Relaxed point defects in MgSb2O4 (P42/mbc)

Each is one defect in a periodic cell, named by the atoms that it adds and removes. Nearby atoms may have rearranged, and its site needn't be the most stable one. Unless it was free, the lattice is the bulk crystal's, which may come from another functional.

One O vacancy (Mg8O31Sb16, charge +2), loosely relaxed in r2SCAN:
55
Lattice="0 8.5051 -5.9575 8.5051 0 -5.9575 -8.5051 0 -5.9575" pbc="T T T"
O -3.104 7.676 -14.872
Sb 1.395 7.007 -14.83
Mg -0.11 4.116 -13.534
O -1.368 5.84 -13.386
O 2.815 6.994 -13.394
Sb -2.785 2.822 -11.917
O -0.859 3.241 -11.914
Sb 3.509 5.913 -11.912
Sb -1.539 7.231 -11.926
O 5.035 7.216 -11.912
O -3.467 7.298 -11.912
O -2.678 1.452 -10.462
O -1.349 5.855 -10.451
O 1.472 2.783 -10.444
O 6.937 5.681 -10.414
O -5.833 7.008 -10.416
O 2.811 6.999 -10.432
Mg -0.105 4.116 -10.296
Sb -2.814 5.761 -9.057
Sb 2.848 2.816 -8.971
O 7.3 3.334 -8.993
O 1.091 5.09 -8.994
Sb 1.393 7.006 -8.993
O -3.101 7.677 -8.955
O 3.098 0.889 -8.937
Sb -1.415 1.394 -8.902
Sb -5.655 2.822 -8.888
O -1.202 3.33 -8.881
O -7.415 5.092 -8.875
Sb 5.688 5.759 -8.836
Mg 4.27 0.089 -7.496
O -1.582 5.668 -7.465
O 2.675 7.007 -7.455
Mg -4.321 0.002 -7.439
O -2.757 1.431 -7.418
O 5.828 1.451 -7.415
O -7.04 2.78 -7.424
O 1.559 2.825 -7.426
Mg -0.034 4.206 -7.446
O -5.15 1.133 -5.959
O 3.471 1.161 -5.958
Sb -7.063 1.411 -5.954
Sb -2.742 2.801 -5.961
O -0.818 3.053 -5.956
O 0.661 5.52 -5.961
Sb 2.642 5.678 -5.957
Sb -1.362 6.944 -5.966
Sb 1.541 1.463 -5.949
Mg -4.32 0.003 -4.476
O -2.764 1.438 -4.499
O 1.571 2.84 -4.484
Mg -0.032 4.211 -4.469
Mg 4.27 0.091 -4.418
O 3.099 0.895 -2.98
Sb -1.418 1.397 -3.021

One O vacancy (Mg8O31Sb16, charge +1, atomic moments summing to 0.5 μB), loosely relaxed in r2SCAN:
55
Lattice="0 8.5051 -5.9575 8.5051 0 -5.9575 -8.5051 0 -5.9575" pbc="T T T"
O -3.146 7.65 -14.897
Sb 1.451 6.986 -14.75
Mg -0.118 4.128 -13.542
O -1.41 5.788 -13.414
Mg -4.314 8.502 -13.407
O 2.855 6.994 -13.335
Sb -1.549 7.142 -11.961
Sb -2.782 2.833 -11.929
O -0.848 3.22 -11.918
O 5.048 7.233 -11.923
O -3.478 7.299 -11.913
Sb 3.604 5.82 -11.737
O -2.692 1.465 -10.462
O -1.405 5.792 -10.458
O 2.722 7.092 -10.463
O 1.481 2.793 -10.447
O 7.006 5.721 -10.391
O -5.816 7.012 -10.392
Mg -0.108 4.121 -10.302
Sb 2.858 2.839 -8.968
O 7.317 3.324 -9.011
O 1.095 5.097 -9.007
Sb -2.838 5.763 -9.021
Sb 1.377 7.024 -8.993
O -3.098 7.681 -8.954
O 3.118 0.916 -8.942
Sb -1.418 1.385 -8.911
Sb -5.671 2.843 -8.887
O -1.187 3.321 -8.878
O -7.376 5.064 -8.871
Sb 5.579 5.708 -8.938
Mg 4.261 0.069 -7.487
O -1.557 5.694 -7.46
O 2.674 7.016 -7.457
O -2.755 1.427 -7.431
O 5.821 1.459 -7.427
O -7.061 2.763 -7.43
O 1.55 2.823 -7.434
Mg -0.024 4.219 -7.447
O -5.147 1.134 -5.964
O 3.479 1.19 -5.965
Sb 1.547 1.455 -5.96
Sb -2.759 2.816 -5.977
O -0.834 3.076 -5.96
O 0.691 5.517 -5.967
Sb -7.06 1.413 -5.949
Sb 2.668 5.701 -5.948
Sb -1.358 6.974 -5.949
Mg -4.31 0.007 -4.475
O -2.775 1.456 -4.505
O 1.556 2.826 -4.491
Mg -0.015 4.226 -4.473
Mg 4.249 0.092 -4.427
O 3.1 0.918 -2.971
Sb -1.422 1.397 -3.037

One Mg vacancy (Mg7O32Sb16, charge -2), loosely relaxed in r2SCAN:
55
Lattice="0 8.5051 -5.9575 8.5051 0 -5.9575 -8.5051 0 -5.9575" pbc="T T T"
O -3.171 7.585 -14.903
Sb 1.458 6.979 -14.83
O 2.914 6.888 -13.456
Mg 0 4.248 -13.356
O -1.626 5.649 -13.391
Mg -4.252 8.501 -13.406
Mg 4.251 8.504 -13.415
O -0.773 2.805 -12.154
O 0.773 5.701 -12.168
Sb -2.663 2.889 -11.906
Sb 2.662 5.611 -11.904
Sb -1.512 7.057 -11.948
Sb 7.083 7.139 -11.89
O -3.458 7.329 -11.92
O 5.17 7.424 -11.914
O -2.745 1.516 -10.43
O 1.578 2.737 -10.434
O -1.523 5.816 -10.428
O 7.004 5.763 -10.431
O -5.773 6.986 -10.428
O 2.733 6.988 -10.43
Mg 4.251 8.503 -10.43
Sb -1.364 1.587 -8.963
Sb -5.621 2.826 -8.97
O 7.35 3.437 -8.961
O -7.348 5.063 -8.962
Sb 5.616 5.67 -8.985
Sb 1.362 6.912 -8.951
O 3.076 0.796 -8.94
Sb 2.811 2.745 -8.906
Sb -2.799 5.769 -8.937
O -3.077 7.715 -8.936
O -1.448 3.476 -8.699
O 1.45 5.022 -8.694
O 5.594 1.613 -7.5
O 1.394 2.626 -7.473
Mg -0.002 4.249 -7.504
O -1.412 5.864 -7.474
O -2.633 1.334 -7.406
O -6.894 2.839 -7.428
O 2.638 7.163 -7.4
O 3.333 1.08 -5.959
O -5.04 1.173 -5.97
Sb -6.985 1.455 -5.962
Sb -2.733 2.795 -6.033
Sb 2.729 5.708 -6.025
Sb 1.421 1.366 -5.92
O -0.816 3.097 -5.937
O 0.812 5.407 -5.938
Mg -4.253 0.001 -4.472
O -2.735 1.523 -4.476
O 1.509 2.751 -4.471
Mg 0 4.252 -4.471
O 3.167 0.913 -2.99
Sb -1.46 1.521 -2.921

One Sb vacancy (Mg8O32Sb15, charge -3), loosely relaxed in r2SCAN:
55
Lattice="0 8.5051 -5.9575 8.5051 0 -5.9575 -8.5051 0 -5.9575" pbc="T T T"
Sb 1.431 7.099 -14.905
O -3.187 7.582 -14.936
Mg -0.072 4.236 -13.394
O -1.464 5.853 -13.45
O 2.737 6.989 -13.378
O -1.165 3.355 -11.911
O 0.901 5.266 -11.917
Sb 2.797 5.622 -11.92
Sb 7.033 7.133 -11.922
Sb -1.47 7.164 -11.92
O -3.391 7.305 -11.917
O 5.119 7.411 -11.919
O 6.996 5.78 -10.452
O 2.743 6.983 -10.453
O -2.785 1.555 -10.41
Mg -0.065 4.237 -10.435
O -1.456 5.857 -10.387
O -5.74 7.002 -10.441
O 0.97 2.499 -10.146
Sb 2.64 2.659 -9.257
Sb -1.213 1.558 -9.123
O 3.087 0.772 -8.969
O 7.269 3.496 -8.993
O -1.233 3.492 -8.88
O -7.423 5.19 -8.925
O 1.088 5.184 -8.946
Sb -2.831 5.683 -8.942
Sb 5.673 5.685 -8.946
Sb 1.432 7.095 -8.928
O -3.186 7.58 -8.905
Sb -5.865 2.655 -8.598
O -7.55 2.49 -7.731
Mg 4.241 0.02 -7.459
O -2.39 1.282 -7.489
O 5.748 1.531 -7.462
Mg -4.182 0.02 -7.44
O 1.71 2.913 -7.434
Mg 0.02 4.256 -7.437
O -1.513 5.775 -7.43
O 2.766 7.003 -7.433
O 3.434 1.157 -5.964
O -4.515 1.381 -5.974
Sb -2.77 2.537 -5.97
Sb 5.484 2.841 -5.969
O -0.606 2.98 -5.953
O 0.816 5.461 -5.959
Sb 2.746 5.65 -5.959
Sb 1.476 1.615 -5.95
Mg -4.183 0.029 -4.488
Mg 4.237 0.022 -4.466
O 1.726 2.925 -4.475
Mg 0.021 4.262 -4.477
O -2.417 1.298 -4.434
O 3.076 0.767 -2.956
Sb -1.209 1.559 -2.82

One Sb vacancy (Mg8O32Sb15, charge -2, atomic moments summing to 0.7 μB), loosely relaxed in r2SCAN:
55
Lattice="0 8.5051 -5.9575 8.5051 0 -5.9575 -8.5051 0 -5.9575" pbc="T T T"
Sb 1.425 7.096 -14.894
O -3.179 7.575 -14.932
Mg -0.05 4.245 -13.392
O -1.484 5.83 -13.435
O 2.745 6.998 -13.38
O -1.103 3.329 -11.911
O 0.932 5.26 -11.917
Sb 2.824 5.638 -11.919
Sb -1.479 7.149 -11.921
Sb 7.028 7.123 -11.921
O -3.402 7.354 -11.917
O 5.114 7.397 -11.919
O -5.764 7.037 -10.452
O 2.751 6.992 -10.451
O -2.744 1.543 -10.437
Mg -0.047 4.249 -10.437
O -1.479 5.831 -10.405
O 6.976 5.778 -10.446
O 0.964 2.496 -10.121
Sb -1.163 1.571 -9.166
Sb 2.615 2.685 -9.198
O 3.108 0.804 -8.954
O 7.268 3.49 -8.981
O -1.239 3.487 -8.889
O -7.416 5.186 -8.938
O 1.091 5.183 -8.936
Sb -2.847 5.678 -8.948
Sb 5.657 5.676 -8.939
Sb 1.426 7.094 -8.938
O -3.18 7.576 -8.909
Sb -5.895 2.672 -8.659
O -7.551 2.488 -7.746
Mg -4.18 0.012 -7.474
Mg 4.274 0.012 -7.466
O -2.366 1.253 -7.502
Mg -0.015 4.29 -7.453
O 5.787 1.521 -7.438
O 1.62 2.866 -7.397
O -1.531 5.775 -7.438
O 2.744 7.032 -7.424
O 3.465 1.14 -5.963
O -4.491 1.463 -5.977
Sb 1.557 1.516 -5.951
Sb -2.72 2.421 -5.971
Sb 5.545 2.86 -5.969
O -0.84 3.123 -5.957
O 0.805 5.444 -5.959
Sb 2.733 5.668 -5.958
Mg -4.181 0.021 -4.452
Mg 4.272 0.012 -4.458
O 1.632 2.876 -4.512
Mg -0.014 4.294 -4.463
O -2.395 1.275 -4.419
O 3.098 0.794 -2.971
Sb -1.159 1.569 -2.777

One interstitial O atom (Mg8O33Sb16, charge -2), loosely relaxed in r2SCAN:
57
Lattice="0 8.5051 -5.9575 8.5051 0 -5.9575 -8.5051 0 -5.9575" pbc="T T T"
O 0.588 8.268 -16.538
Sb 1.385 7.23 -14.887
O -3.081 7.721 -14.831
Mg 0.079 4.319 -13.473
O -1.541 5.74 -13.418
O 3 6.863 -13.384
Mg 4.327 8.466 -13.352
O -0.846 3.19 -11.988
Sb -2.739 2.864 -11.887
O 0.864 5.438 -11.918
Sb 2.808 5.622 -11.895
Sb -1.431 7.09 -11.942
O -3.346 7.397 -11.897
Sb -5.714 5.66 -11.842
O 5.242 7.459 -11.826
Mg 0.026 4.225 -10.472
O 7.08 5.865 -10.477
O -2.637 1.488 -10.426
O 1.388 2.586 -10.425
O -1.47 5.761 -10.44
O 2.79 7.02 -10.403
Mg -4.222 8.464 -10.384
O -5.61 6.902 -10.288
Sb 2.814 2.697 -9.036
O -1.093 3.371 -8.976
O 7.401 3.431 -8.993
O 1.163 5.078 -8.983
O -7.477 5.291 -9.042
Sb -2.853 5.74 -8.963
Sb 5.704 5.808 -9.024
O 3.184 0.805 -8.872
Sb -1.381 1.454 -8.86
Sb -5.604 2.831 -8.947
Sb 1.448 7.001 -8.921
O -3.004 7.678 -8.905
O 5.772 1.564 -7.463
O 1.552 2.731 -7.463
O -6.84 2.974 -7.466
Mg 0.021 4.234 -7.493
Mg -4.28 0.034 -7.39
O -2.84 1.616 -7.424
O -1.571 5.627 -7.442
O 2.806 6.953 -7.446
Sb -1.341 7.156 -6.068
Sb -7.183 1.191 -5.962
Sb 1.539 1.408 -5.952
O -0.821 3.118 -5.979
O 0.876 5.384 -6.036
O -5.239 0.967 -5.853
O 3.459 1.144 -5.931
Sb -2.742 2.905 -5.907
O -2.715 1.506 -4.465
O 1.538 2.792 -4.5
Mg 0.03 4.321 -4.506
Mg 4.31 0.036 -4.433
O 3.144 0.888 -2.963
Sb -1.362 1.512 -2.966

One interstitial O atom (Mg8O33Sb16, charge -1, atomic moments summing to 0.8 μB), loosely relaxed in r2SCAN:
57
Lattice="0 8.5051 -5.9575 8.5051 0 -5.9575 -8.5051 0 -5.9575" pbc="T T T"
O 0.688 8.369 -16.434
Sb 1.49 7.186 -14.978
O -3.09 7.698 -14.849
Mg 0.051 4.309 -13.45
O -1.529 5.739 -13.412
O 2.83 7.017 -13.384
O -0.823 3.15 -11.97
Sb -2.725 2.845 -11.86
O 0.85 5.432 -11.915
Sb 2.776 5.673 -11.928
Sb -1.422 7.093 -11.945
O -3.333 7.4 -11.912
O 5.146 7.392 -11.876
Mg 0.032 4.228 -10.454
O 7.061 5.849 -10.464
O -2.62 1.44 -10.428
O 1.46 2.668 -10.444
O -1.456 5.77 -10.434
O 2.766 7.018 -10.419
Mg -4.202 8.47 -10.412
O -5.549 6.842 -10.338
Sb 2.832 2.695 -8.997
O -1.092 3.364 -8.973
O 7.399 3.443 -8.982
O 1.176 5.073 -8.965
O -7.446 5.277 -8.999
Sb -2.838 5.738 -8.974
Sb 5.692 5.782 -8.996
O 3.138 0.772 -8.911
Sb -5.604 2.802 -8.922
Sb 1.436 6.998 -8.92
O -3.03 7.671 -8.899
Sb -1.387 1.447 -8.837
O 5.761 1.567 -7.458
O 1.533 2.711 -7.462
O -6.897 2.892 -7.455
Mg 0.022 4.228 -7.481
O 2.809 6.957 -7.46
Mg -4.269 0.021 -7.409
Mg 4.31 0.001 -7.413
O -2.852 1.622 -7.429
O -1.55 5.653 -7.448
Sb -1.43 7.132 -6.055
Sb -7.136 1.282 -5.958
O -0.825 3.121 -5.966
O 0.901 5.381 -6.018
Sb 2.825 5.609 -5.965
O -5.21 1 -5.883
O 3.464 1.167 -5.933
Sb 1.542 1.421 -5.923
Sb -2.75 2.906 -5.903
O -2.718 1.512 -4.456
O 1.557 2.813 -4.482
Mg 0.031 4.32 -4.497
Mg 4.298 0.016 -4.445
O 3.13 0.867 -2.975
Sb -1.368 1.524 -2.961

One interstitial Mg atom (Mg9O32Sb16, charge +2), loosely relaxed in r2SCAN:
57
Lattice="0 8.5051 -5.9575 8.5051 0 -5.9575 -8.5051 0 -5.9575" pbc="T T T"
Sb 1.311 6.959 -15.01
O -3.045 7.704 -14.87
Mg 0.036 4.268 -13.376
O -1.353 5.871 -13.413
O 2.587 7.205 -13.392
Mg -4.208 8.466 -13.378
Sb 2.738 5.697 -12.035
O -0.897 3.119 -11.94
O 0.811 5.467 -11.889
Sb 7.104 7.106 -11.855
O -3.311 7.354 -11.915
O 5.18 7.36 -11.932
Sb -2.833 2.953 -11.787
Sb -1.402 7.058 -11.844
O 1.5 2.837 -10.487
O -2.782 1.518 -10.389
Mg -0.022 4.253 -10.438
O -1.503 5.731 -10.386
O 6.984 5.734 -10.403
O 2.892 6.865 -10.426
O -5.731 7.026 -10.411
Mg -4.143 8.421 -10.426
Mg 4.294 8.427 -10.409
Sb -5.964 2.478 -9.223
Sb 2.753 3.279 -9.015
O -7.328 5.039 -8.953
O 1.307 5.015 -8.96
Sb -1.465 1.523 -8.904
O -1.124 3.435 -8.94
Sb -2.818 5.729 -8.856
Sb 5.711 5.778 -8.857
Sb 1.56 7.042 -8.95
O -3.131 7.659 -8.909
O 7.294 3.496 -8.843
O 2.927 1.117 -8.618
O -1.394 5.851 -7.47
Mg 4.426 0.015 -7.4
O -2.834 1.573 -7.42
O 5.59 1.69 -7.399
O -6.948 2.707 -7.444
O 1.658 3.033 -7.373
Mg -0.022 4.299 -7.424
O 2.808 6.929 -7.393
Sb 1.834 1.091 -6.921
O -1.047 3.177 -6.029
O 3.427 1.071 -5.878
Sb -6.903 1.414 -5.922
Sb -3.014 2.821 -5.875
O 0.83 5.38 -5.871
Sb 2.762 5.601 -5.894
O -4.939 1.2 -5.813
Mg -0.497 1.408 -5.392
O -2.368 1.396 -4.511
Mg -0.089 4.217 -4.45
O 0.903 2.24 -4.332
O 2.972 0.588 -2.929
Sb -1.356 1.594 -2.635

One interstitial Sb atom (Mg8O32Sb17, charge +5), loosely relaxed in r2SCAN:
57
Lattice="0 8.5051 -5.9575 8.5051 0 -5.9575 -8.5051 0 -5.9575" pbc="T T T"
Sb 1.204 6.959 -15.196
O -3.012 7.734 -14.915
O -1.31 5.93 -13.469
Mg 0.055 4.32 -13.372
O 2.303 7.419 -13.392
Mg -4.121 8.404 -13.368
O -0.879 3.095 -11.965
Sb 2.6 5.903 -12.046
Sb 7.019 7.074 -11.895
O -3.227 7.322 -11.866
O 5.074 7.313 -11.94
O 0.631 5.655 -11.815
Sb -1.359 6.856 -11.765
Sb -2.836 3.017 -11.747
O 1.637 2.991 -10.593
O -2.879 1.576 -10.352
Mg -0.026 4.194 -10.395
O 6.959 5.726 -10.427
O 2.807 6.946 -10.394
O -5.704 7.009 -10.428
Mg -4.151 8.384 -10.379
Mg 4.25 8.444 -10.407
O -1.563 5.594 -10.307
Sb -6.005 2.451 -9.254
Sb -1.415 1.391 -9.034
Sb 2.807 3.449 -9.045
O -1.043 3.29 -8.915
O 1.311 5.029 -8.944
O -7.332 5.062 -8.949
Sb 5.698 5.795 -8.877
Sb 1.532 7.058 -8.851
O -3.13 7.615 -8.871
O 3.019 1.157 -8.762
O 7.301 3.552 -8.806
Sb -2.916 5.683 -8.79
O -6.918 2.741 -7.466
Mg 4.51 0.075 -7.391
O 5.565 1.759 -7.35
O 1.68 3.01 -7.449
Mg -0.009 4.281 -7.436
O -1.484 5.718 -7.414
O 2.873 6.91 -7.39
O -2.468 1.364 -7.233
Sb 1.911 1.064 -7.146
O -0.988 3.111 -5.972
O 3.334 1.046 -5.909
O -4.777 1.266 -5.852
Sb -6.803 1.48 -5.921
Sb -3.147 2.743 -5.932
O 0.844 5.369 -5.862
Sb 2.784 5.571 -5.894
Sb -0.524 1.257 -5.566
O -2.315 1.452 -4.501
Mg -0.127 4.265 -4.42
O 0.732 2.084 -4.27
O 3.03 0.639 -2.871
Sb -1.282 1.686 -2.445

One interstitial Sb atom (Mg8O32Sb17, charge +3), loosely relaxed in r2SCAN:
57
Lattice="0 8.5051 -5.9575 8.5051 0 -5.9575 -8.5051 0 -5.9575" pbc="T T T"
Sb 1.352 7.095 -14.932
O -3.062 7.629 -14.91
Mg 0.084 4.341 -13.452
O -1.511 5.63 -13.482
O 2.664 7.19 -13.386
Mg -4.204 8.445 -13.443
Mg 4.401 8.49 -13.429
O -1.05 3.033 -12.125
Sb 2.756 5.713 -12.014
Sb -1.452 6.985 -11.999
O -3.376 7.294 -11.967
O 0.824 5.398 -11.949
Sb 7.036 7.002 -11.883
O 5.113 7.326 -11.94
Sb -5.759 5.734 -11.846
O 1.449 2.766 -10.477
Mg -0.045 4.238 -10.489
O -1.506 5.702 -10.465
O 2.789 6.976 -10.473
O -5.795 7.216 -10.45
Mg -4.044 8.465 -10.477
O -2.733 1.438 -10.416
O 6.939 5.617 -10.431
Mg 4.281 8.423 -10.412
Sb -5.806 2.599 -9.056
Sb 2.76 3.235 -9.044
O -1.082 3.391 -8.955
O 1.275 5.023 -9.031
O -7.313 5.151 -8.972
Sb -2.843 5.7 -8.956
Sb 1.482 7.019 -8.969
O -3.115 7.627 -8.951
Sb -1.4 1.479 -8.932
Sb 5.591 5.708 -8.948
O 2.872 1.162 -8.526
O -2.838 1.536 -7.556
Sb 7.517 1.591 -7.549
Mg -0.001 4.302 -7.464
O -1.492 5.726 -7.471
O 2.799 6.962 -7.46
O 5.566 1.672 -7.401
O -7.068 2.614 -7.428
O 1.709 3.153 -7.35
Sb 1.842 1.282 -6.721
Sb -3.088 2.803 -6.057
O 0.798 5.509 -5.967
O -4.902 1.25 -5.91
Sb -6.837 1.317 -5.852
O -0.957 3.035 -5.901
O 3.593 1.275 -5.85
Sb 5.262 2.799 -5.785
O -2.662 1.493 -4.656
Sb -0.604 1.571 -4.562
O 1.31 2.616 -4.534
Mg 0.073 4.377 -4.502
O 3.005 0.68 -2.966
O -0.876 2.991 -3.046

One interstitial Sb atom (Mg8O32Sb17, charge +4, atomic moments summing to 0.8 μB), loosely relaxed in r2SCAN:
57
Lattice="0 8.5051 -5.9575 8.5051 0 -5.9575 -8.5051 0 -5.9575" pbc="T T T"
Sb 1.198 6.989 -15.069
O -3.048 7.693 -14.835
Mg -0.021 4.257 -13.372
O -1.576 5.692 -13.378
O 2.467 7.349 -13.406
Mg -4.257 8.447 -13.378
Mg 4.564 8.448 -13.283
Sb 2.634 5.785 -12.072
O -0.871 3.101 -11.911
O 0.721 5.529 -11.898
Sb -5.712 5.659 -11.86
Sb -1.577 6.966 -11.881
O 5.237 7.292 -11.852
O -3.475 7.328 -11.841
Sb -2.793 2.937 -11.748
O 1.518 2.925 -10.528
O -2.773 1.502 -10.36
Mg -0.059 4.256 -10.424
O -1.572 5.68 -10.377
O 7.164 5.835 -10.353
O 2.832 6.91 -10.436
O -5.824 7.08 -10.432
Mg 4.29 8.437 -10.395
Mg -4.279 8.484 -10.32
Sb 2.783 3.432 -9.107
Sb -5.749 2.615 -9.031
O 1.292 5.026 -8.972
Sb 5.679 5.768 -9.007
Sb 1.5 7.042 -8.952
Sb -1.47 1.454 -8.867
O -1.108 3.365 -8.891
O 7.315 3.464 -8.91
O -7.326 5.089 -8.883
O -3.102 7.617 -8.88
O 3.058 1.131 -8.808
Sb -2.845 5.674 -8.824
O 1.715 2.985 -7.491
O -2.854 1.502 -7.417
O -6.972 2.756 -7.443
Mg 0.023 4.227 -7.421
O -1.431 5.691 -7.417
O 2.775 6.958 -7.428
O 5.641 1.641 -7.339
Sb 2.014 1.041 -7.168
O 3.473 1.005 -5.966
Sb -1.332 7.074 -5.965
O -4.943 1.304 -5.875
Sb -6.937 1.477 -5.924
Sb -3.151 2.708 -5.884
O -0.91 2.876 -5.914
O 0.858 5.358 -5.912
Sb 0.012 1.296 -5.192
O -2.785 1.464 -4.363
O 1.242 2.606 -4.386
Mg -0.004 4.295 -4.406
O 2.994 0.687 -2.954
Sb -1.528 1.586 -2.773

One interstitial Sb atom (Mg8O32Sb17, charge +2, atomic moments summing to 0.6 μB), loosely relaxed in r2SCAN:
57
Lattice="0 8.5051 -5.9575 8.5051 0 -5.9575 -8.5051 0 -5.9575" pbc="T T T"
Sb 1.37 7.092 -14.93
O -3.079 7.629 -14.912
Mg 0.055 4.333 -13.47
O -1.512 5.664 -13.488
O 2.694 7.154 -13.396
Mg -4.209 8.45 -13.437
O -1.064 3.094 -12.115
O 0.825 5.391 -11.957
Sb 2.755 5.689 -12.017
Sb -1.438 7.009 -12.002
O -3.359 7.318 -11.963
Sb 7.058 7.037 -11.875
O 5.136 7.342 -11.943
Sb -5.76 5.708 -11.843
O 1.423 2.745 -10.472
Mg -0.056 4.234 -10.499
O -1.497 5.732 -10.456
O 2.794 6.956 -10.476
Mg -4.065 8.481 -10.48
O -2.72 1.45 -10.417
O 6.947 5.649 -10.427
O -5.773 7.184 -10.446
Mg 4.284 8.431 -10.423
Sb -5.8 2.588 -9.068
Sb 2.75 3.171 -9.038
O -1.098 3.402 -8.951
O 1.256 5.017 -9.026
O -7.305 5.155 -8.976
Sb 5.597 5.708 -8.954
Sb 1.483 6.999 -8.971
O -3.132 7.64 -8.953
Sb -1.399 1.485 -8.929
Sb -2.833 5.722 -8.947
O 2.872 1.139 -8.534
Sb 7.56 1.55 -7.655
Mg 4.395 0.008 -7.465
O -2.824 1.533 -7.542
O -1.465 5.772 -7.48
O 2.801 6.939 -7.459
O 5.602 1.662 -7.41
O -7.044 2.619 -7.435
O 1.673 3.115 -7.357
Mg -0.016 4.296 -7.448
Sb 1.812 1.256 -6.673
Sb -3.059 2.835 -6.058
O 0.804 5.482 -5.951
O -4.935 1.226 -5.923
O 3.577 1.243 -5.861
Sb -6.873 1.299 -5.867
O -0.999 3.093 -5.884
Sb 5.386 2.833 -5.819
O -2.716 1.536 -4.627
Sb -0.651 1.494 -4.526
O 1.303 2.565 -4.528
Mg 0.044 4.343 -4.478
O 3.013 0.672 -2.967
O -0.865 3.119 -3.016

O in place of one Mg atom (Mg7O33Sb16, charge +2, atomic moments summing to 1.6 μB), loosely relaxed in r2SCAN:
56
Lattice="0 8.5051 -5.9575 8.5051 0 -5.9575 -8.5051 0 -5.9575" pbc="T T T"
Sb 1.394 7.022 -14.877
O -2.949 7.682 -14.885
O 2.786 7.115 -13.451
Mg 0.008 4.318 -13.393
O -1.587 5.639 -13.351
Mg -4.254 8.426 -13.367
O 0.764 5.698 -12.162
Sb 2.674 5.658 -12.03
Sb -1.345 7.163 -12.025
O -3.303 7.392 -11.852
O 5.087 7.357 -11.933
Sb 1.577 1.429 -11.792
Sb -5.723 5.701 -11.824
O -1.051 3.06 -11.546
O 1.872 2.999 -10.645
O 7.038 5.756 -10.468
O -2.94 1.329 -10.401
O -0.626 3.705 -10.407
O 2.764 6.921 -10.441
O -5.782 7.133 -10.422
Mg 4.161 8.366 -10.434
O -1.22 6.253 -10.296
O -1.16 3.203 -9.234
Sb -2.773 5.942 -9.147
Sb -1.626 0.851 -9.017
O 3.163 1.112 -8.962
O -7.314 5.095 -8.977
Sb 5.748 5.62 -8.968
Sb 2.697 3.031 -8.909
O 7.308 3.494 -8.909
Sb 1.493 6.847 -8.901
O -3.095 7.83 -8.904
Sb -5.729 2.67 -8.845
O 1.523 4.871 -8.768
Mg 4.24 0.036 -7.48
O -2.724 1.434 -7.503
Mg 0.032 4.266 -7.466
O -1.544 5.683 -7.533
O 5.718 1.584 -7.393
O -7.162 2.648 -7.434
O 1.395 2.701 -7.448
O 2.879 6.935 -7.443
Sb -2.746 2.854 -6.055
Sb -1.502 7.055 -6.062
O -5.045 1.139 -6.049
O 3.477 1.302 -5.963
O -0.816 3.092 -6.022
O 0.858 5.431 -5.98
Sb 1.446 1.431 -5.929
Sb 5.155 2.643 -5.845
Mg -4.187 0.123 -4.489
O -2.737 1.613 -4.488
Mg 0.025 4.273 -4.494
O 1.488 2.748 -4.448
O 3.029 0.736 -2.998
Sb -1.45 1.551 -2.959

O in place of one Mg atom (Mg7O33Sb16, charge +4, atomic moments summing to 1.6 μB), loosely relaxed in r2SCAN:
56
Lattice="0 8.5051 -5.9575 8.5051 0 -5.9575 -8.5051 0 -5.9575" pbc="T T T"
Sb 1.411 7.057 -15.029
O -2.941 7.678 -14.945
O -1.392 5.754 -13.479
O 2.63 7.264 -13.455
Mg 0.102 4.292 -13.403
Mg -4.133 8.462 -13.385
O 0.685 5.895 -12.078
Sb 2.76 5.873 -12.036
Sb 6.811 7.007 -12.003
Sb -1.104 6.814 -11.873
O 4.84 7.211 -11.949
O -2.906 7.485 -11.876
Sb -5.719 5.619 -11.835
O -1.088 3.2 -11.648
O 1.985 3.113 -10.695
O -2.968 1.286 -10.489
O -0.558 3.655 -10.467
O 6.937 5.671 -10.504
O 2.728 6.959 -10.378
O -5.613 7.051 -10.434
Mg 4.08 8.41 -10.423
O -1.155 6.162 -10.088
O -1.204 3.23 -9.354
Sb -1.619 0.863 -9.116
Sb -2.829 5.862 -9.056
O 3.157 1.138 -9.037
Sb -5.709 2.66 -8.892
Sb 2.687 3.054 -8.902
O -7.281 5.128 -8.947
Sb 5.729 5.624 -8.941
O 7.309 3.52 -8.833
Sb 1.562 6.897 -8.766
O -3.145 7.74 -8.824
O 1.594 4.904 -8.665
Mg 4.125 0.105 -7.506
O -2.633 1.431 -7.541
O 1.293 2.651 -7.549
O 5.61 1.586 -7.399
O -7.044 2.7 -7.403
Mg 0.029 4.283 -7.441
O -1.642 5.579 -7.449
O 3.015 6.931 -7.375
O -4.864 1.149 -6.018
Sb -2.68 2.76 -6.016
O -0.703 2.988 -5.988
O 3.307 1.325 -5.948
Sb 1.205 1.515 -5.942
Sb 5.03 2.643 -5.855
O 0.849 5.454 -5.938
Sb -6.76 1.479 -5.811
Mg -4.07 0.124 -4.447
O -2.611 1.546 -4.437
O 1.406 2.723 -4.392
Mg 0.013 4.287 -4.44
O 3.037 0.723 -2.927
Sb -1.426 1.576 -2.832
